Relaxed structures: Ag(001) on SiO2(110) (rutile structure)

The metal film is strained to fit the substrate, and the learned potential PET-MAD placed it. DFT then relaxed the substrate's upper half and the film's two nearest planes, with the rest of the film rigid.

The substrate's slab alone (72 O and 36 Si atoms), relaxed in r2SCAN+rVV10:
108
Lattice="0 8.0037 0 -11.8098 0 0 0 0 27.9221" pbc="T T F"
O -8.857 2.665 5.5
O -2.952 2.665 5.5
O -8.857 5.333 5.5
O -2.952 5.333 5.5
O -8.857 8.001 5.5
O -2.952 8.001 5.5
O -10.72 1.332 6.539
Si -8.857 1.331 6.499
O -6.993 1.332 6.537
O -4.816 1.332 6.539
Si -2.952 1.331 6.499
O -1.088 1.332 6.537
O -10.72 4 6.539
Si -8.857 3.999 6.499
O -6.993 4 6.537
O -4.816 4 6.539
Si -2.952 3.999 6.499
O -1.088 4 6.537
O -10.72 6.668 6.539
Si -8.857 6.667 6.499
O -6.993 6.668 6.537
O -4.816 6.668 6.539
Si -2.952 6.667 6.499
O -1.088 6.668 6.537
Si -5.904 2.666 6.781
Si 0.001 2.666 6.781
Si -5.904 5.334 6.781
Si 0.001 5.334 6.781
Si -5.904 8.002 6.781
Si 0.001 8.002 6.781
O -8.857 2.667 7.809
O -2.952 2.667 7.809
O -8.857 5.335 7.809
O -2.952 5.335 7.809
O -8.857 8.003 7.809
O -2.952 8.003 7.809
O -5.905 -0.001 8.478
O 0 -0.001 8.478
O -5.905 2.667 8.478
O 0 2.667 8.478
O -5.905 5.335 8.478
O 0 5.335 8.478
Si -8.857 0 9.617
Si -2.953 0 9.617
O -10.004 1.334 9.617
O -7.711 1.334 9.617
Si -5.905 1.334 9.617
O -4.099 1.334 9.617
O -1.806 1.334 9.617
Si 0 1.334 9.617
Si -8.857 2.668 9.617
Si -2.953 2.668 9.617
O -10.004 4.002 9.617
O -7.711 4.002 9.617
Si -5.905 4.002 9.617
O -4.099 4.002 9.617
O -1.806 4.002 9.617
Si 0 4.002 9.617
Si -8.857 5.336 9.617
Si -2.953 5.336 9.617
O -10.004 6.67 9.617
O -7.711 6.67 9.617
Si -5.905 6.67 9.617
O -4.099 6.67 9.617
O -1.806 6.67 9.617
Si 0 6.67 9.617
O -5.905 -0.001 10.756
O 0 -0.001 10.756
O -5.905 2.667 10.756
O 0 2.667 10.756
O -5.905 5.335 10.756
O 0 5.335 10.756
O -8.857 2.667 11.425
O -2.953 2.667 11.425
O -8.857 5.335 11.425
O -2.953 5.335 11.425
O -8.857 8.003 11.425
O -2.953 8.003 11.425
Si -5.905 2.666 12.453
Si 0 2.666 12.453
Si -5.905 5.334 12.453
Si 0 5.334 12.453
Si -5.905 8.002 12.453
Si 0 8.002 12.453
O -10.721 1.332 12.696
Si -8.857 1.331 12.735
O -6.994 1.332 12.696
O -4.816 1.332 12.696
Si -2.952 1.331 12.735
O -1.089 1.332 12.696
O -10.721 4 12.696
Si -8.857 3.999 12.735
O -6.994 4 12.696
O -4.816 4 12.696
Si -2.952 3.999 12.735
O -1.089 4 12.696
O -10.721 6.668 12.696
Si -8.857 6.667 12.735
O -6.994 6.668 12.696
O -4.816 6.668 12.696
Si -2.952 6.667 12.735
O -1.089 6.668 12.696
O -8.857 2.665 13.734
O -2.952 2.665 13.734
O -8.857 5.333 13.734
O -2.952 5.333 13.734
O -8.857 8.001 13.734
O -2.952 8.001 13.734

The strained film alone (48 Ag atoms), relaxed in r2SCAN+rVV10:
48
Lattice="0 8.0037 0 -11.8098 0 0 0 0 27.9221" pbc="T T F"
Ag -11.585 1.977 15.776
Ag -7.649 1.977 15.776
Ag -3.712 1.977 15.776
Ag -9.617 3.978 15.776
Ag -5.68 3.978 15.776
Ag -1.744 3.978 15.776
Ag -11.585 5.979 15.776
Ag -7.649 5.979 15.776
Ag -3.712 5.979 15.776
Ag -9.617 7.98 15.776
Ag -5.68 7.98 15.776
Ag -1.744 7.98 15.776
Ag -9.616 1.977 17.864
Ag -5.68 1.977 17.864
Ag -1.743 1.977 17.864
Ag -11.585 3.978 17.864
Ag -7.648 3.978 17.864
Ag -3.711 3.978 17.864
Ag -9.616 5.979 17.864
Ag -5.68 5.979 17.864
Ag -1.743 5.979 17.864
Ag -11.585 7.98 17.864
Ag -7.648 7.98 17.864
Ag -3.711 7.98 17.864
Ag -11.584 1.979 19.98
Ag -7.647 1.979 19.98
Ag -3.71 1.979 19.98
Ag -9.615 3.98 19.98
Ag -5.679 3.98 19.98
Ag -1.742 3.98 19.98
Ag -11.584 5.98 19.98
Ag -7.647 5.98 19.98
Ag -3.71 5.98 19.98
Ag -9.615 7.981 19.98
Ag -5.679 7.981 19.98
Ag -1.742 7.981 19.98
Ag -9.615 1.979 22.018
Ag -5.679 1.979 22.018
Ag -1.742 1.979 22.018
Ag -11.584 3.98 22.018
Ag -7.647 3.98 22.018
Ag -3.71 3.98 22.018
Ag -9.615 5.98 22.018
Ag -5.679 5.98 22.018
Ag -1.742 5.98 22.018
Ag -11.584 7.981 22.018
Ag -7.647 7.981 22.018
Ag -3.71 7.981 22.018
